Relaxed crystal structures

Zn2V2O7 (C2/m), relaxed in PBEsol:
{"group": "C2/m", "cell": {"a": 6.456, "b": 8.473, "c": 4.983, "beta": 104.49}, "sites": [["Zn", "4g", 0, 0.315, 0], ["V", "4i", 0.2397, 0, 0.3981], ["O", "2c", 0, 0, 0.5], ["O", "4i", 0.4258, 0, 0.7233], ["O", "8j", 0.2224, 0.1676, 0.208]]}

La2Y2O5(O2) (P-3m1), relaxed in r2SCAN:
{"group": "P-3m1", "cell": {"a": 3.819, "c": 13.031}, "sites": [["La", "2d", "1/3", "2/3", 0.1201], ["Y", "2d", "1/3", "2/3", 0.6488], ["O", "1a", 0, 0, 0], ["O", "2d", "1/3", "2/3", 0.8238], ["O", "2d", "1/3", "2/3", 0.307], ["O", "2c", 0, 0, 0.4428]]}

La2Y2O5(O2) (C2/m), relaxed in r2SCAN:
{"group": "C2/m", "cell": {"a": 6.774, "b": 3.838, "c": 12.294, "beta": 93.12}, "sites": [["La", "4i", 0.3504, 0, 0.1254], ["Y", "4i", 0.7016, 0, 0.3672], ["O", "2a", 0, 0, 0], ["O", "4i", 0.6861, 0, 0.181], ["O", "4i", 0.3715, 0, 0.3261], ["O", "4i", 0.0923, 0, 0.4703]]}

Ge2Si2O7 (C2/c), relaxed in r2SCAN:
{"group": "C2/c", "cell": {"a": 5.036, "b": 8.725, "c": 15.411, "beta": 91.31}, "sites": [["Si", "8f", 0.037, 0.6933, 0.3497], ["Ge", "8f", 0.0338, 0.0269, 0.4239], ["O", "4e", 0, 0.6398, 0.25], ["O", "8f", 0.9507, 0.8716, 0.3567], ["O", "8f", 0.8644, 0.5828, 0.4115], ["O", "8f", 0.344, 0.6803, 0.3834]]}

Ge2Si2O7 (C2/c), relaxed in r2SCAN:
{"group": "C2/c", "cell": {"a": 8.897, "b": 4.953, "c": 16.617, "beta": 114.49}, "sites": [["Si", "8f", 0.0634, 0.581, 0.3497], ["Ge", "8f", 0.9466, 0.0752, 0.4237], ["O", "4e", 0, 0.4665, 0.25], ["O", "8f", 0.9374, 0.8179, 0.3496], ["O", "8f", 0.072, 0.3379, 0.4167], ["O", "8f", 0.2472, 0.7107, 0.3851]]}

Ge2Si2O7 (C2/c), relaxed in r2SCAN:
{"group": "C2/c", "cell": {"a": 6.97, "b": 11.916, "c": 7.34, "beta": 122.44}, "sites": [["Ge", "8f", 0.1124, 0.0907, 0.0533], ["Si", "8f", 0.5045, 0.155, 0.5437], ["O", "4e", 0.5, 0.1093, 0.75], ["O", "8f", 0.2468, 0.1272, 0.9162], ["O", "8f", 0.312, 0.0884, 0.3321], ["O", "8f", 0.0483, 0.2115, 0.4846]]}

Ge2Si2O7 (P21), relaxed in r2SCAN:
{"group": "P2_1", "cell": {"a": 4.913, "b": 6.953, "c": 9.826, "beta": 90.56}, "sites": [["Ge", "2a", 0.3068, 0.985, 0.1147], ["Ge", "2a", 0.8083, 0.2677, 0.072], ["Si", "2a", 0.6867, 0.5073, 0.3517], ["Si", "2a", 0.1875, 0.7591, 0.3917], ["O", "2a", 0.1564, 0.2096, 0.0774], ["O", "2a", 0.6559, 0.0447, 0.1068], ["O", "2a", 0.7528, 0.4379, 0.1996], ["O", "2a", 0.2382, 0.9318, 0.2845], ["O", "2a", 0.8726, 0.6929, 0.3875], ["O", "2a", 0.3716, 0.5735, 0.3566], ["O", "2a", 0.7396, 0.3349, 0.4577]]}

Ge2Si2O7 (C2), relaxed in r2SCAN:
{"group": "C2", "cell": {"a": 6.672, "b": 7.988, "c": 4.505, "beta": 100.47}, "sites": [["Ge", "2a", 0, 0.309, 0], ["Ge", "2a", 0, 0.6954, 0], ["Si", "4c", 0.2162, 0.9848, 0.4227], ["O", "2b", 0, 0.9182, 0.5], ["O", "4c", 0.3706, 1.0046, 0.7504], ["O", "4c", 0.1793, 0.1545, 0.2216], ["O", "4c", 0.31, 0.8353, 0.2437]]}
